Relaxed crystal structures

Y5MgAl3 (P63/mcm), relaxed in r2SCAN:
{"group": "P6_3/mcm", "cell": {"a": 9.059, "c": 6.525}, "sites": [["Y", "4d", "1/3", "2/3", 0], ["Y", "6g", 0.3065, 0, 0.25], ["Mg", "2b", 0, 0, 0], ["Al", "6g", 0.6442, 0, 0.25]]}

Y3NiAl3Si2 (P-62m), relaxed in r2SCAN:
{"group": "P-62m", "cell": {"a": 6.848, "c": 4.17}, "sites": [["Y", "3g", 0.5934, 0, 0.5], ["Al", "3f", 0.2315, 0, 0], ["Si", "2c", "1/3", "2/3", 0], ["Ni", "1b", 0, 0, 0.5]]}

Y2AlSi2 (P4/mbm), relaxed in r2SCAN:
{"group": "P4/mbm", "cell": {"a": 6.855, "c": 4.31}, "sites": [["Y", "4h", 0.1782, 0.6782, 0.5], ["Al", "2a", 0, 0, 0], ["Si", "4g", 0.377, 0.877, 0]]}

Y2AlGeSi (Imm2), relaxed in r2SCAN:
{"group": "Imm2", "cell": {"a": 8.725, "b": 4.084, "c": 5.858}, "sites": [["Y", "4c", 0.2117, 0, 0.5], ["Al", "2a", 0, 0, 0.0103], ["Si", "2b", 0, 0.5, 0.2868], ["Ge", "2b", 0, 0.5, 0.7131]]}

YAlSi (I41md), relaxed in r2SCAN:
{"group": "I4_1md", "cell": {"a": 4.107, "c": 14.436}, "sites": [["Y", "4a", 0, 0, 0], ["Al", "4a", 0, 0, 0.416], ["Si", "4a", 0, 0, 0.5809]]}

Y5ZrAl3Si6 (Imm2), relaxed in r2SCAN:
{"group": "Imm2", "cell": {"a": 12.073, "b": 5.721, "c": 8.588}, "sites": [["Zr", "2b", 0, 0.5, 0.205], ["Y", "2b", 0, 0.5, 0.7822], ["Y", "4c", 0.165, 0, 0.7029], ["Y", "4c", 0.1675, 0, 0.281], ["Al", "2a", 0, 0, -0.0081], ["Al", "4c", 0.3332, 0, -0.0117], ["Si", "8e", 0.1637, 0.2914, -0.0031], ["Si", "4d", 0, 0.2133, 0.4849]]}

Y5HfAl3Si6 (Imm2), relaxed in r2SCAN:
{"group": "Imm2", "cell": {"a": 12.055, "b": 5.719, "c": 8.552}, "sites": [["Hf", "2b", 0, 0.5, 0.205], ["Y", "2b", 0, 0.5, 0.7813], ["Y", "4c", 0.1648, 0, 0.703], ["Y", "4c", 0.1678, 0, 0.2812], ["Al", "2a", 0, 0, -0.007], ["Al", "4c", 0.333, 0, -0.0119], ["Si", "8e", 0.1628, 0.2918, -0.0021], ["Si", "4d", 0, 0.2142, 0.4835]]}

Y5ZrAl3Si6 (Imm2), relaxed in r2SCAN:
{"group": "Imm2", "cell": {"a": 4.021, "b": 17.154, "c": 8.601}, "sites": [["Zr", "2a", 0, 0, 0.205], ["Y", "2a", 0, 0, 0.7879], ["Y", "4d", 0, 0.3354, 0.2056], ["Y", "4d", 0, 0.3334, 0.781], ["Al", "4d", 0, 0.1662, 0.9944], ["Al", "2b", 0, 0.5, 0.9828], ["Si", "4d", 0, 0.4313, 0.5026], ["Si", "4d", 0, 0.2359, 0.494], ["Si", "4d", 0, 0.0943, 0.4875]]}

Y5ZrAl3Si6 (Cmmm), relaxed in r2SCAN:
{"group": "Cmmm", "cell": {"a": 9.554, "b": 9.713, "c": 12.728}, "sites": [["Zr", "4g", 0.173, 0, 0], ["Y", "4i", 0, 0.3211, 0], ["Y", "8o", 0.1776, 0, 0.3299], ["Y", "8n", 0, 0.3211, 0.328], ["Al", "8m", 0.25, 0.25, 0.1562], ["Al", "4f", 0.25, 0.25, 0.5], ["Si", "8o", 0.3735, 0, 0.1597], ["Si", "8n", 0, 0.1216, 0.1597], ["Si", "4h", 0.3761, 0, 0.5], ["Si", "4j", 0, 0.1231, 0.5]]}
